Relaxed surfaces of LaLi2Cu9 (R-3m)

Miller indices refer to the conventional cell with roughly a = 5.0 Å, c = 23.6 Å. A slab's termination, or an adsorbate's site, needn't be the most stable one. Unless it was free, the lattice is the bulk crystal's, which may come from another functional.

A (0001) slab (18 Cu, 2 La and 4 Li atoms), relaxed in r2SCAN with the first 12 atoms held:
24
Lattice="5.0153 0 0 -2.5076 4.3433 0 0 0 30.0778" pbc="T T F"
Li 0 0 6.634
Cu 2.508 1.448 7.011
Li 0 2.896 7.494
Cu 1.243 0.718 8.894
Cu 3.772 0.718 8.894
Cu 2.508 2.908 8.894
Cu 0 0 10.946
Cu 2.508 1.448 10.982
La 0 2.896 10.964
Cu 1.259 0.727 13.016
Cu 3.757 0.727 13.016
Cu 2.508 2.89 13.016
Li 0 2.896 14.562
Cu 0 0 14.96
Li 2.508 1.448 15.357
Cu 0 1.453 16.903
Cu -1.249 3.617 16.903
Cu 1.249 3.617 16.903
Cu 0 2.896 18.937
Cu 0 0 18.952
La 2.508 1.448 18.952
Cu 0 1.448 20.938
Cu -1.254 3.619 20.938
Cu 1.254 3.619 20.938

A (0001) slab with H added as an adsorbate (54 Cu, 1 H, 6 La and 12 Li atoms), relaxed in r2SCAN with the first 36 atoms held:
73
Lattice="0 8.6867 0 -7.5229 4.3433 0 0 0 30.0778" pbc="T T F"
Cu 0 1.448 6.64
Cu -6.269 3.619 6.64
Cu -3.761 3.619 6.64
Cu -1.254 3.619 6.64
Cu -2.508 5.791 6.64
Cu -6.269 7.963 6.64
Cu -3.761 7.963 6.64
Cu -1.254 7.963 6.64
Cu -5.015 10.134 6.64
Cu 0 0 8.626
La -2.508 1.448 8.625
Cu -5.015 2.896 8.641
Cu 0 2.896 8.641
Cu -2.508 4.343 8.626
La -5.015 5.791 8.625
La 0 5.791 8.625
Cu -2.508 7.239 8.641
Cu -5.015 8.687 8.626
Cu 0 1.453 10.675
Cu -6.264 3.617 10.675
Cu -3.766 3.617 10.675
Cu -1.249 3.617 10.675
Cu -2.508 5.797 10.675
Cu -6.274 7.96 10.675
Cu -3.757 7.96 10.675
Cu -1.259 7.96 10.675
Cu -5.015 10.14 10.675
Li -2.508 1.448 12.22
Li -5.015 5.791 12.22
Li 0 5.791 12.22
Cu 0 0 12.618
Cu -2.508 4.343 12.618
Cu -5.015 8.687 12.618
Li -5.015 2.896 13.016
Li 0 2.896 13.016
Li -2.508 7.239 13.016
Cu -2.509 2.885 14.568
Cu -6.263 5.067 14.563
Cu -3.768 5.066 14.558
Cu -1.241 5.065 14.563
Cu -5.016 7.234 14.555
Cu -6.269 9.414 14.584
Cu -3.763 9.417 14.584
Cu -1.267 9.414 14.559
Cu -7.521 11.569 14.562
Cu -2.496 1.456 16.644
Cu -2.507 4.347 16.629
Cu -5.006 5.816 16.605
Cu -0.01 5.801 16.638
La -7.522 7.251 16.578
La -2.51 7.252 16.559
Cu -0.017 8.684 16.622
La -5.016 11.58 16.621
Cu -5.015 8.652 16.672
Cu -6.302 5.095 18.608
Cu -3.735 5.099 18.649
Cu -1.231 0.72 18.707
Cu -2.527 2.924 18.709
Cu -1.274 5.065 18.693
Cu -6.251 9.419 18.711
Cu -3.778 9.424 18.711
Cu -7.514 11.607 18.7
Cu -5.01 7.235 18.77
Li -0.032 2.926 20.075
Li -2.478 7.275 20.088
Li -5.036 2.977 20.232
Cu -2.492 1.456 20.587
Cu -5.06 5.642 20.586
Cu -0.023 5.784 20.582
Li -2.593 4.358 20.993
Li -5.017 8.696 20.955
Li -7.321 4.351 21.051
H -5.353 4.473 21.62

A (0001) slab with H added as an adsorbate (54 Cu, 1 H, 6 La and 12 Li atoms), relaxed in r2SCAN with the first 36 atoms held:
73
Lattice="0 8.6867 0 -7.5229 4.3433 0 0 0 30.0778" pbc="T T F"
Cu 0 1.448 6.64
Cu -6.269 3.619 6.64
Cu -3.761 3.619 6.64
Cu -1.254 3.619 6.64
Cu -2.508 5.791 6.64
Cu -6.269 7.963 6.64
Cu -3.761 7.963 6.64
Cu -1.254 7.963 6.64
Cu -5.015 10.134 6.64
Cu 0 0 8.626
La -2.508 1.448 8.625
Cu -5.015 2.896 8.641
Cu 0 2.896 8.641
Cu -2.508 4.343 8.626
La -5.015 5.791 8.625
La 0 5.791 8.625
Cu -2.508 7.239 8.641
Cu -5.015 8.687 8.626
Cu 0 1.453 10.675
Cu -6.264 3.617 10.675
Cu -3.766 3.617 10.675
Cu -1.249 3.617 10.675
Cu -2.508 5.797 10.675
Cu -6.274 7.96 10.675
Cu -3.757 7.96 10.675
Cu -1.259 7.96 10.675
Cu -5.015 10.14 10.675
Li -2.508 1.448 12.22
Li -5.015 5.791 12.22
Li 0 5.791 12.22
Cu 0 0 12.618
Cu -2.508 4.343 12.618
Cu -5.015 8.687 12.618
Li -5.015 2.896 13.016
Li 0 2.896 13.016
Li -2.508 7.239 13.016
Cu -2.507 2.888 14.576
Cu -6.266 5.069 14.564
Cu -3.768 5.067 14.556
Cu -1.245 5.063 14.574
Cu -5.019 7.233 14.556
Cu -0.002 7.225 14.562
Cu -6.275 9.415 14.576
Cu -3.761 9.42 14.574
Cu -1.267 9.416 14.562
Cu -2.5 1.446 16.644
La -0.004 2.903 16.6
Cu -2.529 4.356 16.648
Cu -4.997 5.802 16.605
La -2.503 7.242 16.559
Cu -5.015 8.662 16.648
Cu -0.014 8.679 16.622
Cu -7.521 10.142 16.644
La -5.011 11.575 16.6
Cu -6.281 5.061 18.609
Cu -1.226 0.724 18.707
Cu -2.517 2.921 18.709
Cu -3.755 5.087 18.717
Cu -1.269 5.061 18.698
Cu -4.994 7.235 18.717
Cu -6.252 9.39 18.709
Cu -3.775 9.401 18.698
Cu -7.509 11.606 18.707
Li -0.001 2.892 20.116
Li -2.467 7.262 20.081
Li -5.019 11.583 20.116
Cu -5.126 5.727 20.609
Cu -0.001 5.784 20.58
Cu -2.515 10.137 20.58
Li -2.514 4.355 20.972
Li -5.009 8.676 20.972
Li -7.384 4.424 21.072
H -5.868 5.299 21.905

A (0001) slab with H added as an adsorbate (54 Cu, 1 H, 6 La and 12 Li atoms), relaxed in r2SCAN with the first 36 atoms held:
73
Lattice="0 8.6867 0 -7.5229 4.3433 0 0 0 30.0778" pbc="T T F"
Li 0 0 6.634
Li -2.508 4.343 6.634
Li -5.015 8.687 6.634
Cu -2.508 1.448 7.011
Cu -5.015 5.791 7.011
Cu 0 5.791 7.011
Li -5.015 2.896 7.494
Li 0 2.896 7.494
Li -2.508 7.239 7.494
Cu -1.243 0.718 8.894
Cu -2.508 2.908 8.894
Cu -6.28 5.061 8.894
Cu -3.751 5.061 8.894
Cu -1.265 5.061 8.894
Cu -5.015 7.251 8.894
Cu 0 7.251 8.894
Cu -6.258 9.404 8.894
Cu -3.772 9.404 8.894
Cu 0 0 10.946
Cu -2.508 4.343 10.946
Cu -5.015 8.687 10.946
Cu -2.508 1.448 10.982
La -5.015 2.896 10.964
La 0 2.896 10.964
Cu -5.015 5.791 10.982
Cu 0 5.791 10.982
La -2.508 7.239 10.964
Cu -1.259 0.727 13.016
Cu -2.508 2.89 13.016
Cu -6.264 5.07 13.016
Cu -3.766 5.07 13.016
Cu -1.249 5.07 13.016
Cu -5.015 7.233 13.016
Cu 0 7.233 13.016
Cu -6.274 9.413 13.016
Cu -3.757 9.413 13.016
Li -5.008 2.892 14.566
Li 0.001 2.904 14.566
Li -2.509 7.237 14.559
Cu -7.517 4.347 14.961
Cu -2.505 4.346 14.963
Cu -5.012 8.688 14.963
Li -2.501 1.454 15.368
Li -5.009 5.795 15.376
Li -7.514 10.137 15.368
Cu -6.249 3.627 16.901
Cu -3.76 3.631 16.913
Cu -1.238 3.624 16.911
Cu -7.507 5.805 16.902
Cu -2.505 5.805 16.906
Cu -6.259 7.958 16.913
Cu -3.748 7.959 16.905
Cu -1.257 7.962 16.898
Cu -5.002 10.146 16.911
Cu -5.004 2.914 18.934
Cu -7.518 4.345 18.927
Cu -2.49 4.368 18.948
Cu -7.502 7.24 18.935
Cu -2.501 7.243 18.932
Cu -4.984 8.69 18.948
La -2.486 1.466 18.997
La -7.496 10.144 18.994
La -5.004 5.797 19.087
Cu -3.697 3.609 20.949
Cu -1.224 3.609 20.935
Cu -2.427 5.807 20.944
Cu -6.246 8.025 20.949
Cu -3.708 8.023 20.945
Cu -1.221 7.98 20.918
Cu -5.01 10.165 20.935
Cu -6.185 3.698 20.971
Cu -7.411 5.824 20.972
H -5.89 5.284 21.512

A (0001) slab with S added as an adsorbate (54 Cu, 6 La, 12 Li and 1 S atoms), relaxed in r2SCAN with the first 36 atoms held:
73
Lattice="0 8.6867 0 -7.5229 4.3433 0 0 0 30.0778" pbc="T T F"
Cu 0 1.448 6.64
Cu -6.269 3.619 6.64
Cu -3.761 3.619 6.64
Cu -1.254 3.619 6.64
Cu -2.508 5.791 6.64
Cu -6.269 7.963 6.64
Cu -3.761 7.963 6.64
Cu -1.254 7.963 6.64
Cu -5.015 10.134 6.64
Cu 0 0 8.626
La -2.508 1.448 8.625
Cu -5.015 2.896 8.641
Cu 0 2.896 8.641
Cu -2.508 4.343 8.626
La -5.015 5.791 8.625
La 0 5.791 8.625
Cu -2.508 7.239 8.641
Cu -5.015 8.687 8.626
Cu 0 1.453 10.675
Cu -6.264 3.617 10.675
Cu -3.766 3.617 10.675
Cu -1.249 3.617 10.675
Cu -2.508 5.797 10.675
Cu -6.274 7.96 10.675
Cu -3.757 7.96 10.675
Cu -1.259 7.96 10.675
Cu -5.015 10.14 10.675
Li -2.508 1.448 12.22
Li -5.015 5.791 12.22
Li 0 5.791 12.22
Cu 0 0 12.618
Cu -2.508 4.343 12.618
Cu -5.015 8.687 12.618
Li -5.015 2.896 13.016
Li 0 2.896 13.016
Li -2.508 7.239 13.016
Cu -2.504 2.887 14.571
Cu -6.27 5.075 14.564
Cu -3.769 5.071 14.554
Cu -1.244 5.069 14.571
Cu -5.023 7.236 14.564
Cu -0.003 7.231 14.564
Cu -6.275 9.415 14.573
Cu -3.757 9.417 14.564
Cu -1.261 9.413 14.573
La -5.006 2.899 16.557
La -0.015 2.904 16.598
Cu -2.521 4.351 16.642
Cu -5.007 5.786 16.607
La -2.506 7.229 16.557
Cu -2.517 10.113 16.64
Cu -7.509 10.154 16.64
Cu -5.014 8.692 16.651
Cu -0.004 8.683 16.651
Cu -6.233 5.03 18.645
Cu -4.965 7.226 18.645
Cu -1.229 0.715 18.713
Cu -2.473 2.893 18.698
Cu -3.718 5.042 18.702
Cu -1.234 5.039 18.698
Cu -6.249 9.394 18.713
Cu -3.778 9.379 18.713
Cu -7.503 11.612 18.713
Li -2.462 7.255 20.084
Li -5.007 11.535 20.084
Li -0.005 2.899 20.204
Cu -4.959 5.758 20.584
Cu -0.016 5.843 20.582
Cu -2.56 10.123 20.582
Li -2.498 4.338 20.953
Li -7.427 4.615 21.193
Li -5.203 8.468 21.193
S -6.3 6.533 22.071

A (0001) slab with S added as an adsorbate (54 Cu, 6 La, 12 Li and 1 S atoms), relaxed in r2SCAN with the first 36 atoms held:
73
Lattice="0 8.6867 0 -7.5229 4.3433 0 0 0 30.0778" pbc="T T F"
Cu 0 1.448 6.64
Cu -6.269 3.619 6.64
Cu -3.761 3.619 6.64
Cu -1.254 3.619 6.64
Cu -2.508 5.791 6.64
Cu -6.269 7.963 6.64
Cu -3.761 7.963 6.64
Cu -1.254 7.963 6.64
Cu -5.015 10.134 6.64
Cu 0 0 8.626
La -2.508 1.448 8.625
Cu -5.015 2.896 8.641
Cu 0 2.896 8.641
Cu -2.508 4.343 8.626
La -5.015 5.791 8.625
La 0 5.791 8.625
Cu -2.508 7.239 8.641
Cu -5.015 8.687 8.626
Cu 0 1.453 10.675
Cu -6.264 3.617 10.675
Cu -3.766 3.617 10.675
Cu -1.249 3.617 10.675
Cu -2.508 5.797 10.675
Cu -6.274 7.96 10.675
Cu -3.757 7.96 10.675
Cu -1.259 7.96 10.675
Cu -5.015 10.14 10.675
Li -2.508 1.448 12.22
Li -5.015 5.791 12.22
Li 0 5.791 12.22
Cu 0 0 12.618
Cu -2.508 4.343 12.618
Cu -5.015 8.687 12.618
Li -5.015 2.896 13.016
Li 0 2.896 13.016
Li -2.508 7.239 13.016
Cu -2.509 2.89 14.556
Cu -6.258 5.07 14.569
Cu -3.767 5.076 14.565
Cu -1.246 5.075 14.569
Cu -5.012 7.237 14.581
Cu -6.269 9.414 14.581
Cu -3.759 9.412 14.563
Cu -1.26 9.412 14.556
Cu -7.517 11.573 14.565
La -7.508 7.248 16.532
Cu -2.511 4.337 16.639
Cu -5.007 5.781 16.647
Cu -0.005 5.803 16.647
La -2.521 7.233 16.554
Cu -0.007 8.687 16.639
Cu -2.52 10.128 16.607
La -5.027 11.574 16.554
Cu -4.991 8.701 16.696
Cu -2.582 2.887 18.627
Cu -1.299 9.351 18.627
Cu -6.282 5.044 18.684
Cu -3.741 5.043 18.703
Cu -1.28 5.068 18.684
Cu -5.061 7.244 18.744
Cu -0.011 7.269 18.703
Cu -6.288 9.368 18.744
Cu -3.784 9.397 18.785
Li -0.161 2.802 19.827
Li -2.609 7.265 20.147
Li -5.044 11.481 20.147
Cu -2.378 1.522 20.601
Cu -4.973 5.705 20.582
Cu -0.053 5.871 20.582
Li -2.238 4.196 21.143
Li -7.516 4.65 21.143
Li -6.296 7.947 21.699
S -0.907 2.372 22.014

A (0001) slab (54 Cu, 6 La and 12 Li atoms), relaxed in r2SCAN with the first 36 atoms held:
72
Lattice="0 8.6867 0 -7.5229 4.3433 0 0 0 30.0778" pbc="T T F"
Cu 0 1.448 6.64
Cu -6.269 3.619 6.64
Cu -3.761 3.619 6.64
Cu -1.254 3.619 6.64
Cu -2.508 5.791 6.64
Cu -6.269 7.963 6.64
Cu -3.761 7.963 6.64
Cu -1.254 7.963 6.64
Cu -5.015 10.134 6.64
Cu 0 0 8.626
La -2.508 1.448 8.625
Cu -5.015 2.896 8.641
Cu 0 2.896 8.641
Cu -2.508 4.343 8.626
La -5.015 5.791 8.625
La 0 5.791 8.625
Cu -2.508 7.239 8.641
Cu -5.015 8.687 8.626
Cu 0 1.453 10.675
Cu -6.264 3.617 10.675
Cu -3.766 3.617 10.675
Cu -1.249 3.617 10.675
Cu -2.508 5.797 10.675
Cu -6.274 7.96 10.675
Cu -3.757 7.96 10.675
Cu -1.259 7.96 10.675
Cu -5.015 10.14 10.675
Li -2.508 1.448 12.22
Li -5.015 5.791 12.22
Li 0 5.791 12.22
Cu 0 0 12.618
Cu -2.508 4.343 12.618
Cu -5.015 8.687 12.618
Li -5.015 2.896 13.016
Li 0 2.896 13.016
Li -2.508 7.239 13.016
Cu -1.261 0.728 14.569
Cu -2.509 2.888 14.569
Cu -6.264 5.071 14.569
Cu -3.768 5.071 14.57
Cu -1.248 5.072 14.569
Cu -5.016 7.232 14.569
Cu 0 7.233 14.57
Cu -6.276 9.415 14.569
Cu -3.756 9.414 14.57
Cu -0.001 0.002 16.649
La -5.016 2.897 16.581
La -0.002 2.897 16.583
Cu -2.507 4.343 16.646
Cu -5.018 5.793 16.636
Cu -0.001 5.792 16.637
La -2.509 7.239 16.581
Cu -5.017 8.687 16.649
Cu -2.509 10.134 16.637
Cu -1.242 0.719 18.703
Cu -2.51 2.91 18.701
Cu -6.283 5.062 18.703
Cu -3.749 5.06 18.697
Cu -1.268 5.062 18.701
Cu -5.018 7.254 18.703
Cu 0 7.256 18.705
Cu -6.259 9.403 18.703
Cu -3.776 9.402 18.705
Li -0.003 2.897 20.078
Li -2.506 7.241 20.098
Li -5.016 11.58 20.098
Cu -2.506 1.45 20.588
Cu -5.014 5.79 20.586
Cu -0.001 5.789 20.588
Li -2.501 4.339 20.975
Li -7.522 4.359 20.981
Li -5.029 8.678 20.981

A (02-21) slab (72 Cu, 8 La and 16 Li atoms), relaxed in r2SCAN:
96
Lattice="10.0305 0 0 -2.5076 16.0487 0 0 0 24.2913" pbc="T T F"
Cu -0.004 11.871 8.211
Cu 0 15.926 8.255
Cu 5.015 15.921 8.252
Li 2.512 4.182 8.735
Li 7.519 4.189 8.739
Cu 0.002 5.817 8.84
Cu 5.019 5.837 8.832
La 2.478 7.903 8.802
La 7.553 7.914 8.798
Cu -1.226 13.818 8.823
Cu 1.225 13.816 8.822
Cu 3.815 13.814 8.858
Cu 6.215 13.816 8.859
Cu 1.292 1.821 9.199
Cu 3.726 1.82 9.197
Cu 6.308 1.819 9.196
Cu 8.734 1.821 9.199
Cu -0.001 9.806 9.204
Cu 5.016 9.914 9.188
Cu 2.508 15.809 9.212
Cu 7.522 15.812 9.21
Li 2.462 11.446 9.363
Li 7.567 11.451 9.368
Cu 0 3.696 10.021
Cu 5.015 3.702 10.006
Cu 5.02 7.738 10.326
Cu -0.003 7.692 10.361
Li -0.001 12.105 10.803
Li 5.015 12.12 10.795
Cu 1.282 5.58 10.876
Cu 3.743 5.594 10.863
Cu 6.287 5.59 10.868
Cu 8.75 5.578 10.879
Cu 2.517 13.666 10.888
Cu 7.515 13.667 10.89
La 5.014 15.639 11.008
La 0 15.672 11.01
Cu 3.737 9.672 11.217
Cu 6.294 9.675 11.219
Cu -0.009 1.584 11.267
Cu 5.023 1.588 11.265
Cu -1.267 9.643 11.269
Cu 1.266 9.642 11.266
Li 7.52 3.147 11.412
Li 2.513 3.156 11.408
Cu 7.511 7.55 11.648
Cu 2.519 7.552 11.652
Cu 2.498 11.546 12.143
Cu 7.533 11.547 12.148
Cu 2.52 15.543 12.643
Cu 7.511 15.542 12.639
Li -0.005 3.889 12.884
Li 5.018 3.898 12.879
Cu 2.517 5.46 13.024
Cu 7.515 5.457 13.026
Cu -1.266 13.452 13.025
Cu 1.267 13.451 13.023
Cu 3.736 13.419 13.072
Cu 6.294 13.421 13.074
La 0 7.422 13.281
La 5.016 7.455 13.284
Cu 1.226 1.465 13.416
Cu 3.788 1.467 13.412
Cu 6.251 1.455 13.423
Cu 8.795 1.451 13.428
Cu 2.516 9.426 13.401
Cu 7.514 9.428 13.403
Li 0.001 10.988 13.489
Li 5.016 10.974 13.497
Cu 0.003 15.401 13.931
Cu 5.011 15.356 13.965
Cu 2.508 3.348 14.27
Cu 7.523 3.343 14.285
Li 2.464 11.643 14.924
Li 7.569 11.647 14.928
Cu 1.216 5.224 15.092
Cu 3.804 5.224 15.092
Cu 6.23 5.225 15.095
Cu 8.812 5.225 15.094
Cu 2.509 7.281 15.082
Cu 7.523 7.285 15.079
Cu 5.015 13.18 15.103
Cu 0.001 13.288 15.087
Cu 3.815 9.278 15.432
Cu 6.215 9.279 15.434
Cu 2.506 1.228 15.452
Cu 7.519 1.207 15.459
Cu -1.225 9.278 15.47
Cu 1.226 9.275 15.469
La 2.477 15.18 15.493
La 7.553 15.19 15.489
Li -0.005 2.863 15.556
Li 5.019 2.856 15.552
Cu 0 7.167 16.036
Cu 5.015 7.173 16.039
Cu 0.004 11.222 16.081

A (02-21) slab with H added as an adsorbate (72 Cu, 1 H, 8 La and 16 Li atoms), relaxed in r2SCAN with the first 49 atoms held:
97
Lattice="10.0305 0 0 -2.5076 16.0487 0 0 0 24.2913" pbc="T T F"
Cu -0.004 11.871 6.961
Cu 0 15.926 7.005
Cu 5.015 15.921 7.002
Li 2.512 4.182 7.485
Li 7.519 4.189 7.489
La 7.553 7.914 7.548
Cu 0.002 5.817 7.59
Cu 5.019 5.837 7.582
La 2.478 7.903 7.552
Cu -1.226 13.818 7.573
Cu 1.225 13.816 7.572
Cu 3.815 13.814 7.608
Cu 6.215 13.816 7.609
Cu 1.292 1.821 7.949
Cu 3.726 1.82 7.947
Cu 6.308 1.819 7.946
Cu 8.734 1.821 7.949
Cu 5.016 9.914 7.938
Cu -0.001 9.806 7.954
Cu 2.508 15.809 7.962
Cu 7.522 15.812 7.96
Li 2.462 11.446 8.113
Li 7.567 11.451 8.118
Cu 0 3.696 8.771
Cu 5.015 3.702 8.756
Cu -0.003 7.692 9.111
Cu 5.02 7.738 9.076
Li 5.015 12.12 9.545
Cu 1.282 5.58 9.626
Cu 3.743 5.594 9.613
Cu 6.287 5.59 9.618
Cu 8.75 5.578 9.629
Li -0.001 12.105 9.553
Cu 2.517 13.666 9.638
Cu 7.515 13.667 9.64
La 5.014 15.639 9.758
La 0 15.672 9.76
Cu -0.009 1.584 10.017
Cu 5.023 1.588 10.015
Cu -1.267 9.643 10.019
Cu 1.266 9.642 10.016
Cu 3.737 9.672 9.967
Cu 6.294 9.675 9.969
Li 7.52 3.147 10.162
Li 2.513 3.156 10.158
Cu 2.519 7.552 10.402
Cu 7.511 7.55 10.398
Cu 2.498 11.546 10.893
Cu 7.533 11.547 10.898
Cu 2.523 15.541 11.416
Cu 7.516 15.543 11.377
Li 0.015 3.877 11.636
Li 5.027 3.884 11.666
Cu 2.528 5.46 11.78
Cu 7.522 5.47 11.771
Cu 1.271 13.447 11.775
Cu 3.738 13.42 11.827
Cu 6.294 13.425 11.823
Cu -1.262 13.455 11.775
La 0.009 7.415 12.034
La 5.02 7.453 12.038
Cu 1.24 1.464 12.15
Cu 6.289 1.472 12.078
Cu 3.796 1.465 12.157
Cu 2.522 9.429 12.154
Cu 7.522 9.428 12.154
Li 0.006 10.986 12.247
Li 5.017 10.977 12.245
Cu 8.809 1.407 12.299
Cu 0.027 15.396 12.686
Cu 5.013 15.361 12.715
Cu 2.526 3.341 13.018
Cu 7.558 3.353 12.981
Li 7.571 11.646 13.689
Li 2.477 11.65 13.693
Cu 1.229 5.215 13.846
Cu 6.244 5.207 13.84
Cu 8.826 5.219 13.84
Cu 2.525 7.264 13.847
Cu 7.529 7.272 13.849
Cu 0.003 13.283 13.837
Cu 3.82 5.197 13.856
Cu 5.013 13.212 13.864
Cu 2.488 1.231 14.196
Cu 7.333 1.248 14.245
Cu -1.217 9.269 14.22
Cu 1.237 9.266 14.223
Cu 3.822 9.264 14.187
Cu 6.222 9.268 14.186
La 7.564 15.189 14.218
Li 0.012 2.857 14.298
La 2.513 15.243 14.309
Li 5.098 2.754 14.452
Cu 0.005 7.159 14.791
Cu 5.028 7.156 14.793
Cu 0.008 11.215 14.83
H 6.096 1.175 15.294

A (02-21) slab with H added as an adsorbate (72 Cu, 1 H, 8 La and 16 Li atoms), relaxed in r2SCAN with the first 49 atoms held:
97
Lattice="10.0305 0 0 -2.5076 16.0487 0 0 0 24.2913" pbc="T T F"
Cu -0.004 11.871 6.961
Cu 0 15.926 7.005
Cu 5.015 15.921 7.002
Li 2.512 4.182 7.485
Li 7.519 4.189 7.489
La 7.553 7.914 7.548
Cu 0.002 5.817 7.59
Cu 5.019 5.837 7.582
La 2.478 7.903 7.552
Cu -1.226 13.818 7.573
Cu 1.225 13.816 7.572
Cu 3.815 13.814 7.608
Cu 6.215 13.816 7.609
Cu 1.292 1.821 7.949
Cu 3.726 1.82 7.947
Cu 6.308 1.819 7.946
Cu 8.734 1.821 7.949
Cu 5.016 9.914 7.938
Cu -0.001 9.806 7.954
Cu 2.508 15.809 7.962
Cu 7.522 15.812 7.96
Li 2.462 11.446 8.113
Li 7.567 11.451 8.118
Cu 0 3.696 8.771
Cu 5.015 3.702 8.756
Cu -0.003 7.692 9.111
Cu 5.02 7.738 9.076
Li 5.015 12.12 9.545
Cu 1.282 5.58 9.626
Cu 3.743 5.594 9.613
Cu 6.287 5.59 9.618
Cu 8.75 5.578 9.629
Li -0.001 12.105 9.553
Cu 2.517 13.666 9.638
Cu 7.515 13.667 9.64
La 5.014 15.639 9.758
La 0 15.672 9.76
Cu -0.009 1.584 10.017
Cu 5.023 1.588 10.015
Cu -1.267 9.643 10.019
Cu 1.266 9.642 10.016
Cu 3.737 9.672 9.967
Cu 6.294 9.675 9.969
Li 7.52 3.147 10.162
Li 2.513 3.156 10.158
Cu 2.519 7.552 10.402
Cu 7.511 7.55 10.398
Cu 2.498 11.546 10.893
Cu 7.533 11.547 10.898
Cu 2.529 15.539 11.404
Cu 7.503 15.538 11.398
Li -0.004 3.883 11.633
Li 5.026 3.897 11.627
Cu 2.519 5.445 11.77
Cu 7.516 5.454 11.776
Cu -1.277 13.439 11.763
Cu 1.276 13.436 11.757
Cu 3.74 13.426 11.837
Cu 6.288 13.429 11.839
La 0.002 7.41 12.033
La 5.017 7.453 12.04
Cu 8.799 1.443 12.192
Cu 1.228 1.465 12.171
Cu 3.79 1.471 12.166
Cu 6.251 1.451 12.182
Cu 2.518 9.429 12.153
Cu 7.518 9.434 12.156
Li 0.002 10.967 12.236
Li 5.015 10.979 12.247
Cu 0.003 15.381 12.575
Cu 5.006 15.357 12.757
Cu 2.509 3.336 13.035
Cu 7.525 3.345 13.035
Li 2.469 11.663 13.692
Li 7.569 11.666 13.695
Cu 1.219 5.224 13.843
Cu 3.804 5.224 13.845
Cu 6.233 5.232 13.849
Cu 8.811 5.23 13.849
Cu 2.509 7.28 13.846
Cu 7.526 7.289 13.849
Cu 0.002 13.246 13.789
Cu 5.015 13.221 13.879
Cu 2.517 1.211 14.221
Cu 7.52 1.215 14.22
Cu -1.223 9.284 14.221
Cu 1.231 9.281 14.22
Cu 3.815 9.278 14.185
Cu 6.217 9.281 14.189
Li -0.013 2.884 14.305
Li 5.033 2.88 14.293
La -2.361 15.243 14.276
La 2.358 15.232 14.286
Cu 0 7.172 14.79
Cu 5.013 7.174 14.797
Cu 0.007 11.223 14.849
H 2.506 0.123 15.358

A (02-21) slab with H added as an adsorbate (72 Cu, 1 H, 8 La and 16 Li atoms), relaxed in r2SCAN with the first 49 atoms held:
97
Lattice="10.0305 0 0 -2.5076 16.0487 0 0 0 24.2913" pbc="T T F"
Cu -0.004 11.871 6.961
Cu 0 15.926 7.005
Cu 5.015 15.921 7.002
Li 2.512 4.182 7.485
Li 7.519 4.189 7.489
La 7.553 7.914 7.548
Cu 0.002 5.817 7.59
Cu 5.019 5.837 7.582
La 2.478 7.903 7.552
Cu -1.226 13.818 7.573
Cu 1.225 13.816 7.572
Cu 3.815 13.814 7.608
Cu 6.215 13.816 7.609
Cu 1.292 1.821 7.949
Cu 3.726 1.82 7.947
Cu 6.308 1.819 7.946
Cu 8.734 1.821 7.949
Cu 5.016 9.914 7.938
Cu -0.001 9.806 7.954
Cu 2.508 15.809 7.962
Cu 7.522 15.812 7.96
Li 2.462 11.446 8.113
Li 7.567 11.451 8.118
Cu 0 3.696 8.771
Cu 5.015 3.702 8.756
Cu -0.003 7.692 9.111
Cu 5.02 7.738 9.076
Li 5.015 12.12 9.545
Cu 1.282 5.58 9.626
Cu 3.743 5.594 9.613
Cu 6.287 5.59 9.618
Cu 8.75 5.578 9.629
Li -0.001 12.105 9.553
Cu 2.517 13.666 9.638
Cu 7.515 13.667 9.64
La 5.014 15.639 9.758
La 0 15.672 9.76
Cu -0.009 1.584 10.017
Cu 5.023 1.588 10.015
Cu -1.267 9.643 10.019
Cu 1.266 9.642 10.016
Cu 3.737 9.672 9.967
Cu 6.294 9.675 9.969
Li 7.52 3.147 10.162
Li 2.513 3.156 10.158
Cu 2.519 7.552 10.402
Cu 7.511 7.55 10.398
Cu 2.498 11.546 10.893
Cu 7.533 11.547 10.898
Cu 2.517 15.549 11.413
Cu 7.514 15.548 11.402
Li 0.004 3.893 11.64
Li 5.016 3.906 11.634
Cu 2.517 5.461 11.779
Cu 7.517 5.476 11.777
Cu 3.744 13.41 11.826
Cu 6.292 13.408 11.844
Cu -1.27 13.463 11.795
Cu 1.278 13.457 11.794
La 0.001 7.419 12.034
La 5.017 7.46 12.037
Cu 1.234 1.46 12.174
Cu 3.782 1.466 12.169
Cu 6.24 1.483 12.158
Cu 8.806 1.479 12.164
Cu 2.513 9.423 12.15
Cu 7.524 9.424 12.152
Li 0.001 10.99 12.245
Li 5.016 10.997 12.243
Cu 5.015 15.425 12.606
Cu 0.007 15.399 12.721
Cu 2.51 3.344 13.036
Cu 7.524 3.365 13.006
Li 2.449 11.63 13.66
Li 7.582 11.633 13.659
Cu 1.218 5.22 13.849
Cu 6.225 5.226 13.846
Cu 8.818 5.222 13.846
Cu 2.508 7.277 13.846
Cu 3.802 5.222 13.852
Cu 7.526 7.278 13.855
Cu 0.007 13.294 13.855
Cu 5.013 13.284 13.881
Cu 2.508 1.215 14.213
Cu 7.518 1.257 14.183
Cu -1.224 9.275 14.224
Cu 1.227 9.275 14.221
Cu 3.815 9.273 14.178
Cu 6.218 9.272 14.183
Li -0.003 2.843 14.319
Li 5.016 2.835 14.313
La 2.608 15.12 14.292
La 7.442 15.146 14.27
Cu -0.004 7.167 14.792
Cu 5.013 7.171 14.796
Cu 0.002 11.222 14.839
H 4.866 13.954 15.294
